Relaxed crystal structures

SrMgCu10 (Pmmm), relaxed in r2SCAN:
{"group": "Pmmm", "cell": {"a": 4.04, "b": 4.993, "c": 8.671}, "sites": [["Sr", "1a", 0, 0, 0], ["Mg", "1g", 0, 0.5, 0.5], ["Cu", "1d", 0.5, 0, 0.5], ["Cu", "1f", 0.5, 0.5, 0], ["Cu", "2q", 0, 0, 0.347], ["Cu", "2r", 0, 0.5, 0.1893], ["Cu", "4v", 0.5, 0.2545, 0.2605]]}

Mg3HfCu8 (P3m1), relaxed in r2SCAN:
{"group": "P3m1", "cell": {"a": 4.936, "c": 7.996}, "sites": [["Mg", "1a", 0, 0, 0], ["Mg", "1a", 0, 0, 0.3718], ["Mg", "1b", "1/3", "2/3", 0.4831], ["Hf", "1b", "1/3", "2/3", 0.865], ["Cu", "1c", "2/3", "1/3", 0.4327], ["Cu", "1c", "2/3", "1/3", 0.9306], ["Cu", "3d", 0.4981, 0.5019, 0.1783], ["Cu", "3d", 0.8361, 0.1639, 0.6822]]}

DyMg2Cu9 (P63/mmc), relaxed in r2SCAN:
{"group": "P6_3/mmc", "cell": {"a": 4.955, "c": 16.019}, "sites": [["Dy", "2c", "1/3", "2/3", 0.25], ["Mg", "4f", "1/3", "2/3", 0.0325], ["Cu", "2a", 0, 0, 0], ["Cu", "2b", 0, 0, 0.25], ["Cu", "2d", "1/3", "2/3", 0.75], ["Cu", "12k", 0.1678, 0.3356, 0.6235]]}

YMgCu10 (Pmmm), relaxed in r2SCAN:
{"group": "Pmmm", "cell": {"a": 4.041, "b": 4.912, "c": 8.493}, "sites": [["Y", "1a", 0, 0, 0], ["Mg", "1g", 0, 0.5, 0.5], ["Cu", "1d", 0.5, 0, 0.5], ["Cu", "1f", 0.5, 0.5, 0], ["Cu", "2q", 0, 0, 0.3424], ["Cu", "2r", 0, 0.5, 0.1786], ["Cu", "4v", 0.5, 0.2489, 0.2516]]}

YMgCu10 (R3m), relaxed in r2SCAN:
{"group": "R3m", "cell": {"a": 4.86, "c": 23.968}, "sites": [["Y", "3a", 0, 0, 0], ["Mg", "3a", 0, 0, 0.5005], ["Cu", "3a", 0, 0, 0.1281], ["Cu", "3a", 0, 0, 0.616], ["Cu", "3a", 0, 0, 0.3126], ["Cu", "3a", 0, 0, 0.8135], ["Cu", "9b", 0.4994, 0.5006, 0.0664], ["Cu", "9b", 0.502, 0.498, 0.5613]]}

YCu5 (F-43m), relaxed in r2SCAN:
{"group": "F-43m", "cell": {"a": 6.978}, "sites": [["Y", "4a", 0, 0, 0], ["Cu", "4c", 0.25, 0.25, 0.25], ["Cu", "16e", 0.6236, 0.6236, 0.6236]]}

MgCu5 (F-43m), relaxed in r2SCAN:
{"group": "F-43m", "cell": {"a": 6.783}, "sites": [["Mg", "4a", 0, 0, 0], ["Cu", "4c", 0.25, 0.25, 0.25], ["Cu", "16e", 0.6247, 0.6247, 0.6247]]}

SrMg2Cu9 (P63/mmc), relaxed in r2SCAN:
{"group": "P6_3/mmc", "cell": {"a": 5.057, "c": 16.017}, "sites": [["Sr", "2c", "1/3", "2/3", 0.25], ["Mg", "4f", "1/3", "2/3", 0.0305], ["Cu", "2a", 0, 0, 0], ["Cu", "2b", 0, 0, 0.25], ["Cu", "2d", "1/3", "2/3", 0.75], ["Cu", "12k", 0.1682, 0.3364, 0.6219]]}

Mg3HfCu8 (R3m), relaxed in r2SCAN:
{"group": "R3m", "cell": {"a": 4.917, "c": 24.216}, "sites": [["Hf", "3a", 0, 0, 0], ["Mg", "3a", 0, 0, 0.4967], ["Mg", "3a", 0, 0, 0.1257], ["Mg", "3a", 0, 0, 0.6207], ["Cu", "3a", 0, 0, 0.3107], ["Cu", "3a", 0, 0, 0.8112], ["Cu", "9b", 0.5011, 0.4989, 0.0603], ["Cu", "9b", 0.4995, 0.5005, 0.5618]]}

Mg8Cu16H (Cm), no spin, relaxed in r2SCAN:
{"group": "Cm", "cell": {"a": 9.866, "b": 9.857, "c": 6.994, "beta": 90.08}, "sites": [["Mg", "2a", 0, 0, 0], ["Mg", "2a", 0.2425, 0, 0.7502], ["Mg", "2a", 0.4894, 0, 0.0041], ["Mg", "2a", 0.7392, 0, 0.7422], ["Mg", "4b", 0.2417, 0.2491, 0.5011], ["Mg", "4b", 0.4923, 0.2488, 0.2536], ["Cu", "2a", 0.1149, 0, 0.3774], ["Cu", "2a", 0.3656, 0, 0.3798], ["Cu", "2a", 0.6147, 0, 0.3802], ["Cu", "2a", 0.8651, 0, 0.3858], ["Cu", "4b", 0.1152, 0.2481, 0.878], ["Cu", "4b", 0.2411, 0.1244, 0.1286], ["Cu", "4b", 0.2411, 0.3707, 0.1329], ["Cu", "4b", 0.3655, 0.2466, 0.876], ["Cu", "4b", 0.4919, 0.1248, 0.6295], ["Cu", "4b", 0.4919, 0.3744, 0.628], ["H", "2a", 0.7991, 0, 0.0114]]}

Mg3HfCu8 (P3m1), relaxed in revTPSS:
{"group": "P3m1", "cell": {"a": 4.92, "c": 7.969}, "sites": [["Mg", "1a", 0, 0, 0], ["Mg", "1a", 0, 0, 0.3716], ["Mg", "1b", "1/3", "2/3", 0.4842], ["Hf", "1b", "1/3", "2/3", 0.8654], ["Cu", "1c", "2/3", "1/3", 0.4328], ["Cu", "1c", "2/3", "1/3", 0.9307], ["Cu", "3d", 0.4982, 0.5018, 0.1783], ["Cu", "3d", 0.8359, 0.1641, 0.6828]]}

Mg3HfCu8H (Cm), relaxed in r2SCAN:
{"group": "Cm", "cell": {"a": 8.605, "b": 4.995, "c": 8.02, "beta": 90.51}, "sites": [["Mg", "2a", 0, 0, 0], ["Mg", "2a", 0.0009, 0, 0.3675], ["Mg", "2a", 0.3457, 0, 0.4758], ["Hf", "2a", 0.3354, 0, 0.8658], ["Cu", "2a", 0.5001, 0, 0.1766], ["Cu", "2a", 0.6686, 0, 0.9327], ["Cu", "2a", 0.6699, 0, 0.4294], ["Cu", "2a", 0.834, 0, 0.6832], ["Cu", "4b", 0.0743, 0.2552, 0.6836], ["Cu", "4b", 0.2528, 0.2458, 0.1784], ["H", "2a", 0.1973, 0, 0.6612]]}
